Relaxed surfaces of TiFe5Si4 (R-3m)

Miller indices refer to the conventional cell with roughly a = 3.9 Å, c = 23.9 Å. A slab's termination, or an adsorbate's site, needn't be the most stable one. Unless it was free, the lattice is the bulk crystal's, which may come from another functional.

A (1 0 -1 10) slab (30 Fe, 24 Si and 6 Ti atoms), relaxed in r2SCAN:
60
Lattice="3.9066 0 0 0 13.8229 0 0 0 24.5812" pbc="T T F"
Ti 1.953 8.213 7.259
Si 1.953 0.126 7.356
Si 1.953 2.847 7.378
Si 1.953 5.497 7.356
Fe 0 9.743 7.402
Si 1.953 11.063 7.355
Fe 0 12.564 7.381
Fe 0 1.47 7.479
Fe 0 4.167 7.526
Fe 0 6.749 7.55
Si 0 0.045 9.326
Si 0 8.292 9.273
Ti 0 11.076 9.293
Fe 1.953 12.505 9.298
Fe 1.953 1.468 9.351
Si 0 2.82 9.362
Fe 1.953 4.192 9.439
Si 0 5.528 9.435
Fe 1.953 6.923 9.425
Fe 1.953 9.623 9.358
Ti 1.953 0.019 11.289
Fe 0 1.446 11.27
Si 1.953 2.798 11.331
Fe 0 4.212 11.312
Si 1.953 5.581 11.337
Fe 0 6.939 11.34
Si 1.953 8.304 11.313
Fe 0 9.65 11.332
Si 1.953 11.058 11.271
Fe 0 12.417 11.336
Fe 1.953 4.21 13.245
Fe 1.953 6.977 13.249
Fe 1.953 9.688 13.241
Si 0 11.047 13.245
Si 0 0.006 13.25
Fe 1.953 1.359 13.311
Ti 0 2.786 13.292
Si 0 5.569 13.31
Si 0 8.323 13.269
Fe 1.953 12.415 13.269
Si 1.953 11.099 15.146
Fe 0 12.436 15.142
Fe 0 1.337 15.23
Fe 0 7.004 15.223
Fe 0 9.704 15.156
Si 1.953 13.807 15.219
Si 1.953 2.759 15.255
Fe 0 4.122 15.283
Ti 1.953 5.551 15.288
Si 1.953 8.335 15.308
Fe 1.953 9.878 17.031
Fe 1.953 1.334 17.102
Fe 1.953 12.461 17.056
Si 0 2.678 17.225
Fe 1.953 4.063 17.2
Si 0 5.564 17.226
Fe 1.953 6.885 17.18
Si 0 11.131 17.225
Si 0 13.781 17.203
Ti 0 8.415 17.322

A (11-20) slab (30 Fe, 24 Si and 6 Ti atoms), relaxed in r2SCAN:
60
Lattice="6.7664 0 0 2.2555 7.9934 0 0 0 24.4664" pbc="T T F"
Ti 0 0 7.19
Si 4.537 1.596 7.288
Si 4.485 6.398 7.288
Fe 2.303 0.825 7.356
Fe 6.751 2.497 7.447
Si 2.261 3.16 7.359
Fe 4.511 3.997 7.442
Si 6.761 4.834 7.359
Fe 2.271 5.497 7.447
Fe 6.719 7.168 7.356
Ti 3.383 0 9.263
Fe 5.663 0.848 9.27
Si 1.141 1.593 9.251
Si 5.641 3.214 9.325
Si 3.381 4.78 9.325
Si 7.881 6.4 9.251
Fe 3.359 7.146 9.27
Fe 3.399 2.449 9.352
Fe 1.128 3.997 9.375
Fe 5.623 5.544 9.352
Ti 0 0 11.239
Fe 2.252 0.861 11.255
Si 4.516 1.589 11.252
Fe 6.763 2.446 11.265
Si 2.256 3.208 11.264
Fe 4.511 3.997 11.272
Si 6.766 4.785 11.264
Fe 2.259 5.548 11.265
Si 4.506 6.405 11.252
Fe 6.769 7.132 11.255
Ti 3.383 0 13.227
Fe 5.636 0.861 13.212
Si 1.133 1.589 13.214
Fe 3.379 2.446 13.201
Si 5.639 3.208 13.202
Fe 1.128 3.997 13.195
Si 3.383 4.785 13.202
Fe 5.642 5.548 13.201
Si 7.889 6.405 13.214
Fe 3.386 7.132 13.212
Fe 6.782 2.449 15.114
Si 2.258 3.214 15.141
Fe 4.511 3.997 15.092
Si 6.764 4.78 15.141
Fe 2.24 5.544 15.114
Ti 0 0 15.204
Fe 2.28 0.848 15.197
Si 4.524 1.593 15.216
Si 4.497 6.4 15.216
Fe 6.742 7.146 15.197
Fe 3.367 2.497 17.019
Fe 1.128 3.997 17.024
Fe 5.654 5.497 17.019
Fe 5.686 0.825 17.11
Si 5.644 3.16 17.107
Si 3.377 4.834 17.107
Fe 3.335 7.168 17.11
Si 1.154 1.596 17.179
Si 7.868 6.398 17.179
Ti 3.383 0 17.277

A (0001) slab (20 Fe, 16 Si and 4 Ti atoms), relaxed in r2SCAN:
40
Lattice="3.9066 0 0 0 6.7664 0 0 0 30.6869" pbc="T T F"
Fe 0 6.733 7.577
Si 1.953 5.609 8.061
Si 0 2.231 8.16
Fe 1.953 1.127 8.929
Fe 0 4.502 8.895
Si 1.953 3.374 9.678
Si 0 0.017 9.788
Fe 0 2.265 10.512
Fe 1.953 5.624 10.501
Ti 1.953 1.136 11.339
Ti 0 4.502 11.329
Fe 1.953 3.384 12.219
Fe 0 6.765 12.22
Si 0 2.258 12.959
Si 1.953 5.635 12.953
Fe 1.953 1.124 13.811
Fe 0 4.514 13.811
Si 0 0 14.563
Si 1.953 3.384 14.559
Fe 0 2.256 15.342
Fe 1.953 5.638 15.345
Si 1.953 1.128 16.124
Si 0 4.51 16.128
Fe 0 0.003 16.876
Fe 1.953 3.38 16.875
Si 0 2.259 17.734
Si 1.953 5.636 17.728
Fe 1.953 1.129 18.467
Fe 0 4.51 18.468
Ti 0 6.758 19.348
Ti 1.953 3.392 19.358
Fe 0 2.27 20.186
Fe 1.953 5.629 20.175
Si 1.953 1.111 20.899
Si 0 4.52 21.009
Fe 0 0 21.758
Fe 1.953 3.392 21.792
Si 1.953 5.663 22.527
Si 0 2.285 22.626
Fe 1.953 1.161 23.11

A (10-17) slab (50 Fe, 40 Si and 10 Ti atoms), relaxed in r2SCAN:
100
Lattice="3.9066 0 0 0 22.4688 0 0 0 26.7359" pbc="T T F"
Ti 0 22.353 7.366
Fe 1.953 1.376 7.675
Fe 0 12.673 7.668
Si 0 2.7 7.796
Si 1.953 13.92 7.852
Fe 1.953 4.146 8.098
Fe 0 15.418 8.089
Si 0 5.486 8.277
Si 1.953 16.788 8.3
Fe 1.953 6.798 8.627
Fe 0 18.1 8.647
Si 1.953 19.455 8.725
Si 0 8.151 8.781
Fe 1.953 9.503 9.104
Fe 0 20.708 9.089
Si 0 10.886 9.245
Si 1.953 22.057 9.178
Fe 0 0.909 9.528
Fe 1.953 12.133 9.523
Ti 1.953 2.366 9.74
Ti 0 13.592 9.698
Fe 0 3.766 9.981
Fe 1.953 15.031 9.958
Si 1.953 5.109 10.23
Si 0 16.352 10.221
Fe 0 6.504 10.481
Fe 1.953 17.755 10.484
Si 1.953 7.846 10.7
Si 0 19.057 10.74
Fe 0 9.182 10.989
Fe 1.953 20.428 10.983
Si 1.953 10.523 11.201
Si 0 21.76 11.204
Fe 1.953 0.619 11.48
Fe 0 11.854 11.487
Si 1.953 13.24 11.635
Si 0 2.013 11.674
Fe 1.953 3.337 11.973
Fe 0 14.574 11.96
Ti 0 4.751 12.16
Ti 1.953 15.979 12.154
Fe 1.953 6.162 12.369
Fe 0 17.395 12.371
Si 1.953 18.722 12.647
Si 0 7.491 12.651
Fe 1.953 8.886 12.853
Fe 0 20.123 12.855
Si 0 10.217 13.129
Si 1.953 21.453 13.121
Fe 0 0.326 13.368
Fe 1.953 11.56 13.368
Si 1.953 1.668 13.615
Si 0 12.904 13.607
Fe 0 2.998 13.881
Fe 1.953 14.234 13.883
Si 1.953 4.399 14.089
Si 0 15.63 14.085
Fe 0 5.726 14.364
Fe 1.953 16.959 14.367
Ti 1.953 7.142 14.582
Ti 0 18.37 14.576
Fe 0 8.547 14.776
Fe 1.953 19.784 14.763
Si 1.953 9.881 15.101
Si 0 21.108 15.062
Fe 0 11.267 15.249
Fe 1.953 0.033 15.255
Si 0 1.361 15.532
Si 1.953 12.598 15.535
Fe 0 13.939 15.747
Fe 1.953 2.692 15.753
Si 0 4.063 15.996
Si 1.953 15.275 16.036
Fe 1.953 5.365 16.252
Fe 0 16.617 16.255
Si 0 6.768 16.515
Si 1.953 18.012 16.506
Fe 1.953 8.09 16.778
Fe 0 19.355 16.755
Ti 0 9.528 17.038
Ti 1.953 20.755 16.996
Fe 1.953 10.988 17.213
Fe 0 22.212 17.208
Si 0 12.235 17.491
Si 1.953 1.064 17.558
Fe 0 2.413 17.647
Fe 1.953 13.618 17.632
Si 1.953 3.666 18.011
Si 0 14.969 17.955
Fe 0 5.02 18.089
Fe 1.953 16.323 18.109
Si 1.953 6.332 18.436
Si 0 17.634 18.459
Fe 0 7.703 18.647
Fe 1.953 18.975 18.638
Si 1.953 9.2 18.884
Si 0 20.421 18.94
Fe 0 10.448 19.068
Fe 1.953 21.745 19.061
Ti 0 0.768 19.37
